Relaxed crystal structures

Ni4Ge3P9 (R3), relaxed in r2SCAN:
{"group": "R3", "cell": {"a": 11.192, "c": 6.82}, "sites": [["Ni", "3a", 0, 0, 0.5], ["Ni", "9b", 0.3387, 0.1758, 0.1443], ["Ge", "9b", 0.1651, 0.9828, 0.3123], ["P", "9b", 0.8393, 0.0264, 0.652], ["P", "9b", 0.0693, 0.7811, 0.1159], ["P", "9b", 0.9358, 0.2121, 0.8495]]}

Ni4Si3P9 (R3), relaxed in r2SCAN:
{"group": "R3", "cell": {"a": 11.038, "c": 6.773}, "sites": [["Ni", "3a", 0, 0, 0.5], ["Ni", "9b", 0.3361, 0.1729, 0.1537], ["Si", "9b", 0.1658, 0.985, 0.3226], ["P", "9b", 0.8387, 0.0273, 0.6572], ["P", "9b", 0.0719, 0.7886, 0.1264], ["P", "9b", 0.9343, 0.2162, 0.8549]]}

Ni4Sn3P9 (R3), relaxed in r2SCAN:
{"group": "R3", "cell": {"a": 11.575, "c": 6.946}, "sites": [["Ni", "3a", 0, 0, 0.5], ["Ni", "9b", 0.3444, 0.184, 0.1222], ["Sn", "9b", 0.1663, 0.9833, 0.2923], ["P", "9b", 0.842, 0.0273, 0.6373], ["P", "9b", 0.0668, 0.7703, 0.0924], ["P", "9b", 0.9391, 0.2049, 0.838]]}

Ni4Ge3P9 (P1), no spin, relaxed in r2SCAN:
{"group": "P1", "cell": {"a": 6.817, "b": 6.868, "c": 6.873, "alpha": 109.1, "beta": 109.61, "gamma": 110}, "sites": [["Ni", "1a", 0.5, 0.5, 0.5], ["Ni", "1a", 0.4987, 0.0006, -0.0147], ["Ni", "1a", -0.0153, 0.5002, -0.0164], ["Ni", "1a", -0.0019, -0.0001, 0.485], ["Ge", "1a", 0.489, 0.1428, 0.3353], ["Ge", "1a", 0.5046, 0.856, 0.6351], ["P", "1a", 0.1866, 0.8426, 0.3294], ["P", "1a", 0.8074, 0.1552, 0.6422], ["Ge", "1a", 0.3447, 0.4919, 0.1355], ["P", "1a", 0.6397, 0.5057, 0.8445], ["P", "1a", 0.3506, 0.199, 0.8366], ["P", "1a", 0.6497, 0.8009, 0.1284], ["P", "1a", 0.1442, 0.3575, 0.485], ["P", "1a", 0.8465, 0.6433, 0.4921], ["P", "1a", 0.8501, 0.3519, 0.1972], ["P", "1a", 0.1415, 0.6503, 0.7805]]}

Ni4Ge3P9 (Cm), no spin, relaxed in r2SCAN:
{"group": "Cm", "cell": {"a": 11.189, "b": 7.866, "c": 7.841, "beta": 134.43}, "sites": [["Ni", "4b", 0, 0.244, 0], ["Ni", "4b", 0.023, 0.2477, 0.5296], ["Ge", "2a", 0.4047, 0, 0.313], ["Ge", "4b", 0.2595, 0.3409, 0.3624], ["P", "2a", 0.1088, 0, 0.0107], ["P", "2a", 0.1208, 0, 0.7279], ["P", "2a", 0.4042, 0, 0.0012], ["P", "4b", 0.1144, 0.3557, 0.8709], ["P", "4b", 0.2574, 0.3548, 0.6593], ["P", "4b", 0.4095, 0.3558, 0.1688]]}

ScTiNi2P2 (P21/m), relaxed in r2SCAN:
{"group": "P2_1/m", "cell": {"a": 6.19, "b": 3.647, "c": 6.95, "beta": 90.98}, "sites": [["Ti", "2e", 0.0219, 0.25, 0.6748], ["Sc", "2e", 0.525, 0.25, 0.8141], ["Ni", "2e", 0.1384, 0.25, 0.0606], ["Ni", "2e", 0.6495, 0.25, 0.4375], ["P", "2e", 0.7742, 0.25, 0.1238], ["P", "2e", 0.2616, 0.25, 0.3852]]}

ScNbNi2P2 (P21/m), relaxed in r2SCAN:
{"group": "P2_1/m", "cell": {"a": 6.236, "b": 3.654, "c": 7.007, "beta": 91.36}, "sites": [["Nb", "2e", 0.0189, 0.25, 0.6681], ["Sc", "2e", 0.5242, 0.25, 0.8136], ["Ni", "2e", 0.1418, 0.25, 0.0595], ["Ni", "2e", 0.6536, 0.25, 0.4313], ["P", "2e", 0.7761, 0.25, 0.1189], ["P", "2e", 0.2754, 0.25, 0.3863]]}

ScVNi2P2 (P21/m), relaxed in r2SCAN:
{"group": "P2_1/m", "cell": {"a": 6.062, "b": 3.652, "c": 6.945, "beta": 91.09}, "sites": [["V", "2e", 0.0227, 0.25, 0.6721], ["Sc", "2e", 0.5255, 0.25, 0.8153], ["Ni", "2e", 0.1389, 0.25, 0.0638], ["Ni", "2e", 0.6459, 0.25, 0.4404], ["P", "2e", 0.7773, 0.25, 0.1295], ["P", "2e", 0.2501, 0.25, 0.3841]]}

ZrTiNi2P2 (P21/m), relaxed in r2SCAN:
{"group": "P2_1/m", "cell": {"a": 6.207, "b": 3.651, "c": 7.004, "beta": 91.02}, "sites": [["Ti", "2e", 0.021, 0.25, 0.6757], ["Zr", "2e", 0.5214, 0.25, 0.814], ["Ni", "2e", 0.1444, 0.25, 0.0649], ["Ni", "2e", 0.663, 0.25, 0.4338], ["P", "2e", 0.7844, 0.25, 0.1219], ["P", "2e", 0.266, 0.25, 0.3911]]}

CaPaNi2P2 (P-3m1), relaxed in r2SCAN:
{"group": "P-3m1", "cell": {"a": 3.897, "c": 7.86}, "sites": [["Ca", "1a", 0, 0, 0], ["Pa", "1b", 0, 0, 0.5], ["Ni", "2d", "1/3", "2/3", 0.2827], ["P", "2d", "2/3", "1/3", 0.254]]}

BaPaNi2P2 (P-3m1), relaxed in r2SCAN:
{"group": "P-3m1", "cell": {"a": 3.958, "c": 8.551}, "sites": [["Ba", "1a", 0, 0, 0], ["Pa", "1b", 0, 0, 0.5], ["Ni", "2d", "1/3", "2/3", 0.304], ["P", "2d", "2/3", "1/3", 0.2784]]}
